Relaxed structures from a DFT study of interstitial N in HfO2 (P21/c); on the O site with 3 Hf at 2.04 to 2.14 Å

They can include metastable forms, forms that only their symmetry keeps from distorting, and reference structures, such as a clean host or a free molecule. Many lattices were held, and may come from another functional. Learned potentials proposed many of the starting structures, and made any amorphous part.

A supercell with the defect (48 Hf, 1 N and 96 O atoms, charge -1), relaxed in r2SCAN:
145
Lattice="-4.2489 10.3633 -5.2169 4.2489 10.3633 5.2169 11.0918 -5.1816 -5.2374" pbc="T T T"
Hf 7.731 5.372 -8.889
O 6.124 6.504 -7.92
O 6.63 3.827 -7.717
O 6.666 9.037 -7.741
O 8.484 0.887 -7.051
O 3.354 6.05 -7.025
O 8.468 5.987 -6.988
O 8.469 11.23 -7.021
Hf 5.093 10.139 -6.76
Hf 5.081 4.973 -6.746
Hf 7.307 2.371 -6.315
Hf 7.314 7.543 -6.345
Hf 2.182 7.558 -6.306
O 9.04 8.622 -6.081
O 9.004 -1.71 -6.041
O 3.902 3.466 -6.037
O 9.007 3.464 -5.982
O 3.904 8.644 -6.029
O -1.229 8.696 -5.998
O 5.741 1.253 -5.355
O 10.848 1.299 -5.36
O 0.69 11.616 -5.361
O 10.847 11.629 -5.352
O 10.801 -3.929 -5.343
O 0.623 6.429 -5.339
O 5.734 6.437 -5.331
O 10.85 6.443 -5.343
O 5.733 11.618 -5.346
O 6.216 3.924 -5.108
O 1.103 9.101 -5.102
O 6.229 9.099 -5.133
N -1.885 11.595 -4.704
O 8.053 1.705 -4.421
O 2.938 6.893 -4.417
O 8.045 6.909 -4.431
O 2.96 12.082 -4.418
O 8.041 12.088 -4.427
Hf 9.798 -2.376 -4.152
Hf 9.769 7.984 -4.157
Hf 4.652 2.803 -4.146
Hf 9.77 2.805 -4.139
Hf -0.465 7.986 -4.126
Hf 4.655 7.984 -4.145
Hf -0.52 13.148 -4.135
Hf 4.66 13.178 -4.14
Hf 9.762 13.169 -4.146
O -2.658 12.647 -3.948
Hf 6.878 0.207 -3.708
Hf 12.002 0.231 -3.727
Hf 1.753 5.383 -3.695
Hf 6.87 5.4 -3.705
Hf 11.986 5.407 -3.714
Hf 1.76 10.589 -3.709
Hf 6.871 10.575 -3.721
Hf 11.984 10.579 -3.721
Hf 6.876 15.772 -3.709
O 8.588 -0.888 -3.421
O 3.468 4.288 -3.404
O 8.582 4.308 -3.415
O 3.478 9.492 -3.426
O 8.593 9.494 -3.45
O 3.469 14.67 -3.419
O 8.583 14.676 -3.429
O -1.704 9.325 -3.287
O 5.322 1.337 -2.751
O 10.42 1.331 -2.738
O 0.193 6.514 -2.727
O 5.296 6.513 -2.723
O 10.411 6.518 -2.741
O 0.187 11.685 -2.713
O 5.308 11.698 -2.736
O 10.412 11.688 -2.747
O 5.3 16.885 -2.733
O 5.782 -1.328 -2.499
O 0.678 3.848 -2.516
O 10.904 3.85 -2.514
O 5.786 3.852 -2.496
O 0.694 9.033 -2.5
O 5.795 9.028 -2.518
O 10.898 9.026 -2.513
O 0.691 14.207 -2.481
O 5.788 14.217 -2.513
O 2.577 0.954 -1.964
O 7.631 0.873 -1.819
O 12.721 6.049 -1.818
O 2.506 6.059 -1.806
O 7.62 6.059 -1.821
O 2.515 11.247 -1.815
O 7.622 11.234 -1.839
O 2.518 16.438 -1.825
Hf 4.215 -0.198 -1.543
Hf -0.886 4.971 -1.53
Hf 4.213 4.953 -1.511
Hf 9.339 4.971 -1.536
Hf -0.888 10.117 -1.507
Hf 4.224 10.149 -1.538
Hf 9.335 10.145 -1.545
Hf -0.887 15.343 -1.529
Hf 4.218 15.329 -1.531
Hf 6.451 2.376 -1.099
Hf 11.547 2.376 -1.104
Hf 1.33 7.565 -1.094
Hf 6.432 7.552 -1.097
Hf 11.556 7.562 -1.098
Hf 1.324 12.738 -1.089
Hf 6.442 12.736 -1.111
Hf 1.327 17.928 -1.089
Hf 1.333 2.324 -1.02
O 2.996 3.497 -0.768
O 8.164 3.475 -0.808
O 13.265 3.459 -0.827
O 8.152 8.643 -0.826
O 3.049 8.654 -0.812
O 3.042 13.835 -0.799
O 4.861 6.434 -0.114
O 9.983 6.439 -0.127
O 4.868 11.622 -0.122
O 5.341 3.909 0.114
O 10.479 3.93 0.097
O 0.18 4.011 0.073
O 0.247 9.119 0.114
O 5.361 9.099 0.092
O 10.463 9.104 0.1
O 0.243 14.29 0.118
O 5.366 14.28 0.099
O 0.231 19.463 0.118
O 7.211 12.057 0.733
O 7.184 6.882 0.78
O 12.298 6.912 0.796
O 2.056 6.95 0.812
O 2.077 12.081 0.806
O 2.092 17.22 0.765
Hf 3.795 8.001 1.085
Hf 8.895 7.983 1.072
Hf 3.799 13.174 1.097
Hf 5.989 5.386 1.517
Hf 6.01 10.595 1.497
O 2.715 4.48 1.766
O 2.614 9.501 1.802
O 7.712 9.462 1.792
O 2.598 14.659 1.809
O 4.455 6.544 2.504
O 4.437 11.69 2.507
O 4.932 9.046 2.717
Hf 3.355 10.147 3.699
